Relaxed structures from a DFT study of Mg on Ga's site at the As core of the 30° Shockley partial in GaAs (F-43m)

They can include metastable forms and reference structures, such as a clean host or a free molecule. Learned potentials proposed many of the starting structures, and made any amorphous part.

The defect in the dipole's cell (As288Ga287Mg, charge +1), relaxed in r2SCAN:
576
Lattice="21.4436 -19.6645 0.9696 20.3312 19.6645 -0.8532 0 0 16.0337" pbc="T T T"
As 12.493 9.421 -0.369
Ga 28.723 10.226 -0.286
As 17.189 6.131 -0.19
As 24.147 6.122 -0.155
Ga 19.507 6.937 -0.158
Ga 26.455 6.936 -0.206
As 19.484 9.395 -0.171
As 26.425 9.388 -0.212
Ga 14.827 10.22 -0.241
Ga 21.8 10.205 -0.165
As 14.855 12.682 -0.211
Ga 24.113 13.478 -0.156
Ga 17.24 3.673 -0.123
Ga 24.214 3.669 -0.098
As 21.803 12.663 -0.129
Ga 17.185 13.488 -0.14
As 17.253 15.947 -0.051
As 24.139 15.933 -0.081
Ga 15.202 0.384 0.025
Ga 22.023 0.397 0.048
Ga 19.583 16.778 -0.027
As 12.986 -0.471 0.128
As 17.559 -3.684 0.219
Ga 26.863 -2.857 0.239
Ga 12.996 -2.9 0.282
As 31.643 -3.584 0.394
Ga 10.733 -6.294 0.476
Ga 31.623 -6.066 0.493
As 10.763 -3.89 0.486
As 8.393 -7.007 0.597
Ga 6.103 -2.892 0.72
As 6.121 -0.419 0.844
Ga 33.997 -2.81 0.857
Ga 3.893 0.447 0.956
As 41.225 -0.422 1.098
Ga 38.936 0.412 1.164
As 4.219 2.887 1.198
As 34.164 -0.368 1.287
Ga 6.589 3.682 1.266
As 6.639 6.144 1.366
Ga 34.49 3.747 1.507
As 34.53 6.188 1.543
Ga 8.982 6.942 1.55
As 11.375 2.928 1.605
Ga 11.327 10.258 1.613
As 32.192 2.991 1.679
As 13.695 6.159 1.71
Ga 29.908 6.997 1.674
As 29.892 9.435 1.695
As 9.574 -0.631 1.8
Ga 13.696 3.703 1.766
As 27.621 6.134 1.79
Ga 22.983 6.932 1.849
Ga 16.017 6.957 1.798
As 16.002 9.414 1.778
As 22.954 9.386 1.837
Ga 18.324 10.217 1.83
Ga 25.264 10.197 1.801
As 25.255 12.646 1.831
As 18.421 2.852 1.905
As 25.38 2.856 1.91
Ga 20.732 3.665 1.918
Ga 27.679 3.678 1.851
As 20.671 6.12 1.856
As 18.34 12.675 1.868
Ga 20.659 13.489 1.885
As 23.22 -0.42 2.049
As 30.045 -0.409 1.955
Ga 25.52 0.402 2.01
As 20.711 15.947 1.972
Ga 23.028 16.776 1.951
As 16.259 -0.415 2.118
Ga 18.556 0.399 2.072
As 18.731 -16.789 2.211
Ga 21.043 -15.957 2.173
As 21.044 -3.684 2.194
Ga 16.398 -2.866 2.225
Ga 23.357 -2.872 2.194
Mg 11.819 0.486 2.161
As 21.111 -13.502 2.255
Ga 16.502 -12.671 2.317
Ga 23.433 -12.683 2.261
As 16.507 -10.222 2.342
As 23.454 -10.226 2.292
Ga 18.815 -9.405 2.296
Ga 25.78 -9.413 2.333
As 18.792 -6.953 2.28
As 25.771 -6.955 2.308
Ga 21.104 -6.138 2.262
As 14.107 -3.701 2.32
As 28.053 -3.676 2.285
Ga 30.374 -2.821 2.322
Ga 14.157 -6.149 2.36
Ga 28.095 -6.132 2.378
Ga 9.537 -2.997 2.407
Ga 32.17 0.652 2.384
As 30.446 -10.246 2.48
Ga 11.878 -9.438 2.471
As 11.863 -6.998 2.501
As 32.792 -6.929 2.532
Ga 7.226 -6.208 2.615
As 7.241 -3.772 2.671
Ga 7.5 0.375 2.728
Ga 35.133 -6.15 2.752
As 35.19 -3.69 2.842
Ga 37.544 -2.891 2.93
As 2.833 -0.423 2.972
Ga 0.551 0.421 3.037
As 37.79 -0.437 3.15
Ga 35.506 0.366 3.255
As 7.794 2.808 3.25
As 35.618 2.855 3.465
Ga 10.165 3.618 3.563
As 10.151 6.1 3.598
Ga 33.381 6.989 3.566
As 12.492 9.412 3.645
Ga 31.086 3.846 3.692
As 31.051 6.259 3.683
Ga 12.487 6.934 3.691
Ga 28.735 10.223 3.72
As 14.895 2.836 3.82
As 28.842 2.86 3.843
As 17.179 6.119 3.818
Ga 26.461 6.946 3.799
As 19.484 9.391 3.837
As 26.429 9.397 3.795
Ga 14.822 10.221 3.77
Ga 21.8 10.207 3.844
As 14.845 12.686 3.801
As 21.912 2.852 3.931
Ga 17.221 3.656 3.883
Ga 24.214 3.669 3.908
As 24.154 6.124 3.851
Ga 19.5 6.931 3.853
As 21.813 12.666 3.878
Ga 17.175 13.488 3.874
Ga 24.127 13.486 3.852
As 24.18 15.946 3.926
Ga 22.058 0.4 4.042
Ga 28.915 0.379 3.98
As 17.234 15.947 3.97
Ga 19.561 16.775 3.987
As 19.764 -0.418 4.064
As 26.629 -0.421 4.058
Ga 15.038 0.378 4.122
As 22.185 -16.782 4.173
Ga 17.579 -15.964 4.23
Ga 24.517 -15.952 4.179
As 17.576 -3.691 4.223
As 24.533 -3.69 4.221
Ga 19.877 -2.871 4.19
As 17.644 -13.506 4.305
As 24.589 -13.496 4.269
Ga 19.954 -12.683 4.266
Ga 26.924 -12.684 4.329
As 19.97 -10.226 4.297
Ga 22.287 -9.41 4.292
As 15.329 -6.967 4.348
As 22.27 -6.955 4.274
Ga 17.632 -6.143 4.287
Ga 24.59 -6.145 4.297
Ga 26.851 -2.866 4.255
As 12.761 -0.505 4.308
As 13.051 -10.242 4.443
As 26.953 -10.221 4.351
Ga 15.352 -9.413 4.357
As 29.299 -6.927 4.408
As 31.66 -3.581 4.399
Ga 12.961 -2.908 4.355
Ga 29.286 -9.4 4.458
Ga 10.671 -6.136 4.492
Ga 31.629 -6.065 4.499
As 10.638 -3.666 4.498
As 8.383 -6.997 4.604
Ga 6.171 -2.905 4.72
As 6.412 -0.441 4.812
Ga 34.038 -2.847 4.852
Ga 4.095 0.417 4.936
Ga 32.254 0.648 4.868
As 41.153 -0.424 5.129
Ga 38.865 0.415 5.207
As 4.251 2.875 5.198
Ga 6.606 3.673 5.244
As 34.38 -0.434 5.283
As 6.648 6.139 5.363
Ga 34.511 3.752 5.486
As 32.229 2.972 5.643
As 34.538 6.191 5.551
Ga 8.982 6.947 5.559
Ga 11.326 10.259 5.621
As 11.38 2.763 5.689
As 13.67 6.107 5.724
Ga 29.903 7.003 5.713
As 29.889 9.439 5.716
Ga 13.709 3.636 5.797
Ga 27.67 3.683 5.83
As 27.615 6.138 5.798
Ga 15.998 6.929 5.805
As 15.992 9.393 5.783
As 22.957 9.387 5.845
Ga 18.317 10.204 5.837
Ga 25.267 10.197 5.81
As 25.257 12.648 5.845
As 30.243 -0.353 5.949
As 18.427 2.853 5.907
As 25.373 2.856 5.919
Ga 20.738 3.667 5.922
As 20.676 6.122 5.863
Ga 22.988 6.933 5.854
As 18.339 12.664 5.872
Ga 20.659 13.484 5.889
Ga 23.034 16.78 5.945
Ga 25.483 0.402 6.047
As 20.717 15.943 5.969
As 16.324 -0.426 6.078
As 23.193 -0.422 6.075
Ga 18.605 0.403 6.052
As 18.717 -16.788 6.224
Ga 21.034 -15.955 6.184
As 21.042 -3.687 6.208
Ga 16.415 -2.879 6.222
Ga 23.353 -2.873 6.206
As 21.106 -13.5 6.264
Ga 16.507 -12.668 6.322
Ga 23.427 -12.676 6.27
As 23.455 -10.22 6.3
Ga 18.816 -9.406 6.307
Ga 25.782 -9.406 6.343
As 18.791 -6.953 6.294
As 25.779 -6.946 6.315
Ga 21.103 -6.14 6.274
As 14.135 -3.746 6.322
As 28.077 -3.656 6.289
Ga 30.403 -2.786 6.32
Ga 11.671 0.36 6.313
As 16.508 -10.22 6.354
Ga 11.877 -9.445 6.447
As 11.866 -7.007 6.442
Ga 14.172 -6.185 6.368
Ga 28.106 -6.118 6.385
As 30.447 -10.244 6.491
As 32.789 -6.929 6.544
Ga 7.23 -6.212 6.632
Ga 9.534 -3.009 6.623
As 7.23 -3.772 6.715
Ga 35.127 -6.149 6.772
As 35.175 -3.688 6.878
As 2.871 -0.416 6.911
Ga 7.365 0.429 6.939
Ga 37.523 -2.879 6.952
Ga 0.583 0.422 6.993
As 37.706 -0.419 7.206
As 9.533 -0.616 7.264
Ga 35.409 0.441 7.343
As 7.76 2.853 7.278
As 35.6 2.899 7.485
Ga 10.156 3.595 7.607
As 10.152 6.081 7.595
Ga 33.373 6.993 7.573
Ga 31.087 3.728 7.679
As 31.071 6.179 7.682
Ga 12.484 6.929 7.699
As 12.491 9.406 7.651
Ga 28.724 10.225 7.731
As 14.941 2.847 7.841
As 28.814 2.884 7.841
As 17.188 6.13 7.826
Ga 26.455 6.937 7.811
As 19.484 9.394 7.846
As 26.425 9.388 7.805
Ga 14.824 10.211 7.777
As 14.853 12.675 7.806
Ga 29.002 0.44 7.913
As 21.909 2.851 7.941
Ga 17.252 3.675 7.892
Ga 24.214 3.67 7.918
As 24.148 6.123 7.861
Ga 19.507 6.938 7.859
Ga 21.8 10.206 7.853
As 21.804 12.663 7.888
Ga 17.183 13.485 7.877
Ga 24.115 13.478 7.861
As 24.14 15.933 7.937
As 26.702 -0.407 8.032
As 17.251 15.944 7.966
Ga 19.581 16.777 7.99
As 19.736 -0.417 8.09
Ga 15.221 0.407 8.079
Ga 22.033 0.398 8.066
As 22.194 -16.782 8.171
Ga 17.578 -15.96 8.246
Ga 24.526 -15.955 8.176
As 17.569 -3.69 8.239
As 24.545 -3.683 8.227
Ga 19.872 -2.871 8.202
As 12.98 -0.461 8.215
As 17.643 -13.504 8.315
As 24.59 -13.499 8.269
Ga 19.954 -12.683 8.277
Ga 26.926 -12.695 8.33
As 19.974 -10.227 8.306
Ga 22.29 -9.409 8.301
As 22.277 -6.953 8.282
Ga 17.626 -6.144 8.299
Ga 24.597 -6.139 8.303
Ga 12.996 -2.923 8.324
Ga 26.863 -2.856 8.254
As 26.953 -10.229 8.357
Ga 15.344 -9.423 8.372
As 15.323 -6.976 8.371
As 29.293 -6.929 8.418
As 31.642 -3.585 8.411
As 13.031 -10.224 8.453
Ga 29.283 -9.403 8.468
Ga 10.735 -6.304 8.492
Ga 31.622 -6.067 8.51
As 10.76 -3.896 8.5
As 8.394 -7.007 8.613
Ga 6.106 -2.899 8.734
Ga 33.996 -2.81 8.875
As 6.146 -0.425 8.869
Ga 3.909 0.444 8.979
As 41.224 -0.423 9.115
Ga 38.935 0.411 9.181
As 4.223 2.886 9.216
As 34.162 -0.369 9.304
Ga 6.589 3.686 9.276
As 6.638 6.145 9.382
Ga 34.49 3.746 9.524
As 34.53 6.186 9.56
Ga 8.985 6.928 9.566
Ga 11.326 10.253 9.629
As 11.422 2.806 9.691
As 32.191 2.991 9.696
As 13.683 6.127 9.73
Ga 29.909 6.997 9.691
As 29.892 9.435 9.713
As 9.585 -0.623 9.79
Ga 13.738 3.667 9.807
As 27.622 6.135 9.807
Ga 16.009 6.94 9.816
As 15.996 9.4 9.795
Ga 18.32 10.21 9.847
Ga 25.269 10.202 9.818
As 25.263 12.654 9.848
As 18.429 2.855 9.923
As 25.382 2.857 9.926
Ga 20.74 3.668 9.934
Ga 27.68 3.679 9.868
As 20.675 6.123 9.873
Ga 22.987 6.935 9.866
As 22.958 9.39 9.853
As 18.337 12.67 9.884
Ga 20.657 13.486 9.902
As 30.043 -0.408 9.971
Ga 25.527 0.404 10.027
As 20.711 15.945 9.988
Ga 23.028 16.776 9.969
As 16.285 -0.417 10.139
As 23.23 -0.419 10.066
Ga 11.768 0.396 10.124
Ga 18.58 0.405 10.091
As 18.731 -16.789 10.228
Ga 21.043 -15.957 10.189
As 21.051 -3.687 10.212
Ga 16.413 -2.872 10.243
Ga 23.362 -2.872 10.211
As 21.11 -13.502 10.271
Ga 16.503 -12.676 10.334
Ga 23.43 -12.683 10.277
As 23.453 -10.226 10.308
Ga 18.818 -9.409 10.313
Ga 25.777 -9.412 10.348
As 18.798 -6.957 10.298
As 25.77 -6.954 10.324
Ga 21.109 -6.141 10.279
As 14.121 -3.71 10.343
As 28.052 -3.673 10.301
Ga 30.373 -2.82 10.338
As 16.511 -10.23 10.361
Ga 14.162 -6.163 10.381
Ga 28.093 -6.128 10.393
Ga 9.563 -3.01 10.433
Ga 32.169 0.652 10.402
As 30.448 -10.256 10.495
Ga 11.879 -9.441 10.489
As 11.864 -7 10.519
As 32.791 -6.933 10.548
Ga 7.236 -6.199 10.632
As 7.253 -3.755 10.687
Ga 35.132 -6.153 10.768
Ga 7.496 0.415 10.762
As 35.189 -3.692 10.858
Ga 37.543 -2.892 10.947
As 2.835 -0.423 10.988
Ga 0.552 0.422 11.051
As 37.788 -0.438 11.165
Ga 35.504 0.366 11.271
As 7.796 2.831 11.272
As 35.618 2.854 11.482
Ga 10.177 3.584 11.625
As 10.159 6.075 11.603
Ga 33.381 6.988 11.583
Ga 31.085 3.846 11.709
As 31.052 6.26 11.7
Ga 12.488 6.928 11.71
As 12.491 9.406 11.66
Ga 28.738 10.226 11.737
As 17.184 6.124 11.837
Ga 26.463 6.949 11.816
As 26.432 9.4 11.812
Ga 14.822 10.217 11.787
As 14.844 12.683 11.817
As 14.921 2.851 11.857
As 21.916 2.854 11.949
As 28.842 2.86 11.86
Ga 17.246 3.666 11.908
Ga 24.218 3.671 11.925
As 24.157 6.126 11.867
Ga 19.504 6.936 11.869
As 19.486 9.394 11.854
Ga 21.803 10.209 11.861
As 21.816 12.669 11.895
Ga 17.175 13.486 11.89
Ga 24.13 13.489 11.869
As 24.184 15.949 11.943
Ga 28.916 0.38 11.998
As 17.233 15.945 11.986
Ga 19.561 16.774 12.003
As 19.782 -0.419 12.079
As 26.63 -0.42 12.076
Ga 15.053 0.404 12.11
Ga 22.071 0.402 12.058
As 22.186 -16.782 12.189
Ga 17.578 -15.965 12.247
Ga 24.516 -15.951 12.196
As 17.585 -3.694 12.241
As 24.535 -3.69 12.24
Ga 19.884 -2.872 12.206
As 12.726 -0.43 12.234
As 17.645 -13.508 12.324
As 24.586 -13.495 12.284
Ga 19.954 -12.684 12.284
Ga 26.919 -12.682 12.344
As 19.971 -10.227 12.315
Ga 22.288 -9.411 12.31
As 22.271 -6.955 12.293
Ga 17.638 -6.146 12.302
Ga 24.591 -6.145 12.314
Ga 12.944 -2.88 12.334
Ga 26.852 -2.864 12.272
As 26.952 -10.219 12.365
Ga 15.356 -9.421 12.373
As 15.337 -6.976 12.363
As 29.297 -6.922 12.42
As 31.66 -3.58 12.414
As 13.053 -10.243 12.461
Ga 29.283 -9.394 12.466
Ga 10.675 -6.137 12.511
Ga 31.629 -6.064 12.513
As 10.638 -3.66 12.528
As 8.386 -6.991 12.622
Ga 6.175 -2.898 12.74
As 6.417 -0.434 12.834
Ga 34.038 -2.846 12.868
Ga 32.254 0.648 12.885
Ga 4.095 0.419 12.952
As 41.15 -0.424 13.141
Ga 38.863 0.415 13.222
As 4.249 2.877 13.214
As 34.379 -0.434 13.3
Ga 6.6 3.681 13.276
As 6.646 6.146 13.375
Ga 34.511 3.752 13.503
As 34.538 6.191 13.568
Ga 8.98 6.962 13.553
Ga 11.327 10.263 13.634
As 11.374 2.783 13.729
As 32.229 2.973 13.66
As 13.671 6.112 13.744
Ga 29.903 7.005 13.73
As 29.89 9.441 13.733
Ga 13.712 3.642 13.83
Ga 27.671 3.683 13.847
As 27.616 6.139 13.815
Ga 16 6.932 13.825
As 15.993 9.395 13.8
Ga 25.267 10.198 13.827
As 18.434 2.856 13.93
As 25.374 2.856 13.937
Ga 20.743 3.669 13.942
As 20.678 6.124 13.879
Ga 22.989 6.934 13.87
As 22.957 9.388 13.861
Ga 18.318 10.205 13.854
As 25.257 12.648 13.862
As 18.34 12.665 13.888
Ga 20.659 13.485 13.905
As 30.243 -0.352 13.967
As 20.717 15.944 13.985
Ga 23.034 16.782 13.962
As 16.328 -0.424 14.066
As 23.194 -0.422 14.095
Ga 18.608 0.405 14.052
Ga 25.484 0.402 14.067
As 18.717 -16.788 14.241
Ga 21.033 -15.954 14.201
As 21.043 -3.687 14.227
Ga 16.41 -2.876 14.23
Ga 23.354 -2.873 14.224
As 21.106 -13.499 14.282
Ga 16.508 -12.668 14.341
Ga 23.427 -12.675 14.288
As 23.455 -10.219 14.317
Ga 18.817 -9.406 14.325
As 18.792 -6.953 14.313
As 25.779 -6.946 14.333
Ga 21.104 -6.14 14.291
As 14.125 -3.727 14.308
As 28.077 -3.656 14.306
Ga 30.403 -2.785 14.337
Ga 11.638 0.375 14.324
As 16.509 -10.22 14.373
Ga 25.783 -9.406 14.36
Ga 14.169 -6.171 14.365
Ga 28.107 -6.118 14.401
As 30.445 -10.233 14.492
Ga 11.878 -9.442 14.464
As 11.868 -7.004 14.46
As 32.789 -6.925 14.558
Ga 7.229 -6.21 14.652
As 7.227 -3.772 14.734
Ga 9.526 -2.997 14.656
Ga 35.128 -6.147 14.787
As 35.175 -3.687 14.894
As 2.863 -0.415 14.922
Ga 37.524 -2.879 14.968
Ga 0.578 0.424 15.005
Ga 7.364 0.439 14.964
As 37.707 -0.418 15.222
As 9.514 -0.616 15.306
As 7.762 2.867 15.296
Ga 35.409 0.441 15.36
As 35.601 2.899 15.502
Ga 10.144 3.678 15.622
As 10.14 6.141 15.588
Ga 33.374 6.994 15.59
Ga 31.087 3.728 15.696
As 31.071 6.18 15.698
Ga 12.485 6.948 15.714
Ga 29.001 0.44 15.932
As 14.934 2.841 15.864
As 28.815 2.884 15.859
As 21.908 2.851 15.961
As 19.722 -0.416 16.103
As 26.701 -0.408 16.052
As 22.193 -16.782 16.188
Ga 24.524 -15.953 16.194
As 24.544 -3.683 16.245
Ga 19.863 -2.868 16.216
Ga 17.579 -15.959 16.263
As 17.643 -13.503 16.334
As 24.592 -13.497 16.285
Ga 19.954 -12.682 16.295
Ga 26.929 -12.694 16.349
As 19.974 -10.226 16.324
Ga 22.291 -9.409 16.32
As 22.276 -6.952 16.3
Ga 17.62 -6.138 16.313
Ga 24.597 -6.139 16.321
As 26.954 -10.228 16.374
Ga 15.341 -9.412 16.385
As 15.315 -6.962 16.379
As 29.295 -6.929 16.433
As 13.031 -10.222 16.469
Ga 29.285 -9.403 16.48
